Relaxed structures: P4/nmm HfSiS(001) on Fm-3m KH(100)

5 cells of HfSiS(001) on 4 of KH(100), with [2-10] along [011]; the film is strained by +1.2% and +1.2% in the plane and −0.6% along its normal. The learned potential PET-MAD placed the film on the substrate, for up to three pairs of terminations. DFT then relaxed up to 6 Å on each side of the interface, with the rest of the substrate held and the rest of the film rigid, and the same atoms of each slab alone.

The interface (28 H, 20 Hf, 28 K, 20 S and 20 Si atoms), relaxed in r2SCAN+rVV10:
116
Lattice="7.9528 0 0 0 7.9528 0 0 0 48" pbc="T T F"
K 0 0 6.877
K 3.976 0 6.877
H 1.983 1.987 6.923
H 5.959 1.987 6.923
K 0 3.976 6.877
K 3.976 3.976 6.877
H 1.983 5.963 6.923
H 5.959 5.963 6.923
H 3.975 0.004 9.687
H 7.951 0.004 9.687
K 1.997 1.996 9.69
K 5.974 1.996 9.69
H 3.975 3.98 9.687
H 7.951 3.98 9.687
K 1.997 5.972 9.69
K 5.974 5.972 9.69
K 0 0 12.498
K 3.976 0 12.498
H 1.988 1.988 12.498
H 5.965 1.988 12.498
K 0 3.976 12.498
K 3.976 3.976 12.498
H 1.988 5.965 12.498
H 5.965 5.965 12.498
H 0 0 15.309
H 3.976 0 15.309
K 1.988 1.988 15.309
K 5.965 1.988 15.309
H 0 3.976 15.309
H 3.976 3.976 15.309
K 1.988 5.965 15.309
K 5.965 5.965 15.309
K 0 0 18.121
K 3.976 0 18.121
H 1.988 1.988 18.121
H 5.965 1.988 18.121
K 0 3.976 18.121
K 3.976 3.976 18.121
H 1.988 5.965 18.121
H 5.965 5.965 18.121
H 0 0.017 20.947
H 3.997 0.014 20.942
K 1.994 1.994 20.939
H 3.995 3.969 20.947
K 1.999 5.966 20.913
K 5.976 5.969 20.939
K 5.975 1.995 20.965
H 7.949 3.972 20.951
H 2.008 5.965 23.583
H 1.994 1.988 23.675
H 5.984 5.984 23.675
K 0.023 0.016 23.811
H 5.965 2.003 23.839
K -0.001 3.997 23.824
K 3.978 3.976 23.812
K 3.994 7.951 23.794
S 0.279 1.244 27.008
S 3.458 2.861 27.009
S 6.651 4.435 27.008
S 1.861 6.028 27.016
S 5.034 7.615 27.009
Hf 2.659 0.46 28.017
Hf 5.844 2.051 27.992
Hf 1.073 3.642 28.021
Hf 4.252 5.234 28.019
Hf 7.433 6.819 28.018
Si 6.635 0.462 30.12
Si 4.254 1.258 30.12
Si 1.867 2.05 30.125
Si 7.431 2.843 30.121
Si 5.051 3.639 30.12
Si 2.663 4.438 30.126
Si 0.276 5.23 30.126
Si 5.842 6.027 30.125
Si 3.455 6.824 30.125
Si 1.069 7.617 30.125
Hf 0.276 1.255 32.267
Hf 3.457 2.846 32.267
Hf 6.638 4.436 32.267
Hf 1.866 6.027 32.267
Hf 5.047 7.617 32.267
S 2.662 0.46 33.143
S 5.843 2.05 33.143
S 1.071 3.641 33.143
S 4.252 5.231 33.143
S 7.433 6.822 33.143
S 0.276 1.254 35.063
S 3.457 2.844 35.063
S 6.638 4.435 35.063
S 1.866 6.026 35.063
S 5.047 7.616 35.063
Hf 2.661 0.458 35.939
Hf 5.843 2.048 35.939
Hf 1.071 3.639 35.939
Hf 4.252 5.229 35.939
Hf 7.433 6.82 35.939
Si 6.636 0.459 38.057
Si 4.25 1.256 38.057
Si 1.864 2.049 38.057
Si 7.431 2.846 38.057
Si 5.045 3.64 38.057
Si 2.659 4.437 38.057
Si 0.274 5.23 38.057
Si 5.841 6.027 38.057
Si 3.455 6.821 38.057
Si 1.069 7.618 38.057
Hf 0.276 1.256 40.168
Hf 3.457 2.846 40.168
Hf 6.638 4.437 40.168
Hf 1.866 6.027 40.168
Hf 5.047 7.618 40.168
S 2.66 0.46 41.129
S 5.842 2.05 41.129
S 1.07 3.641 41.129
S 4.251 5.232 41.129
S 7.432 6.822 41.129

The strained slab of P4/nmm HfSiS(001) alone (20 Hf, 20 S and 20 Si atoms), relaxed in r2SCAN+rVV10:
60
Lattice="7.9528 0 0 0 7.9528 0 0 0 28" pbc="T T F"
S 0.279 1.253 6.921
S 3.461 2.844 6.921
S 6.642 4.434 6.921
S 1.87 6.025 6.921
S 5.051 7.615 6.921
Hf 2.665 0.458 7.909
Hf 5.846 2.048 7.909
Hf 1.075 3.639 7.909
Hf 4.256 5.229 7.909
Hf 7.437 6.82 7.909
Si 6.642 0.458 10.023
Si 4.256 1.253 10.023
Si 1.87 2.048 10.023
Si 7.437 2.843 10.023
Si 5.051 3.639 10.023
Si 2.665 4.434 10.023
Si 0.279 5.229 10.023
Si 5.846 6.024 10.023
Si 3.46 6.82 10.023
Si 1.075 7.615 10.023
Hf 0.28 1.252 12.165
Hf 3.461 2.843 12.165
Hf 6.642 4.434 12.165
Hf 1.87 6.024 12.165
Hf 5.051 7.615 12.165
S 2.666 0.457 13.04
S 5.847 2.047 13.04
S 1.075 3.638 13.04
S 4.256 5.229 13.04
S 7.437 6.819 13.04
S 0.28 1.251 14.96
S 3.461 2.842 14.96
S 6.642 4.432 14.96
S 1.87 6.023 14.96
S 5.051 7.613 14.96
Hf 2.666 0.455 15.836
Hf 5.847 2.045 15.836
Hf 1.075 3.636 15.836
Hf 4.256 5.227 15.836
Hf 7.437 6.817 15.836
Si 6.64 0.456 17.954
Si 4.254 1.253 17.954
Si 1.868 2.046 17.954
Si 7.435 2.843 17.954
Si 5.05 3.637 17.954
Si 2.664 4.434 17.954
Si 0.278 5.227 17.954
Si 5.845 6.024 17.954
Si 3.459 6.818 17.954
Si 1.073 7.615 17.954
Hf 0.28 1.253 20.065
Hf 3.461 2.844 20.065
Hf 6.642 4.434 20.065
Hf 1.87 6.025 20.065
Hf 5.051 7.615 20.065
S 2.665 0.457 21.026
S 5.846 2.048 21.026
S 1.074 3.638 21.026
S 4.255 5.229 21.026
S 7.436 6.819 21.026
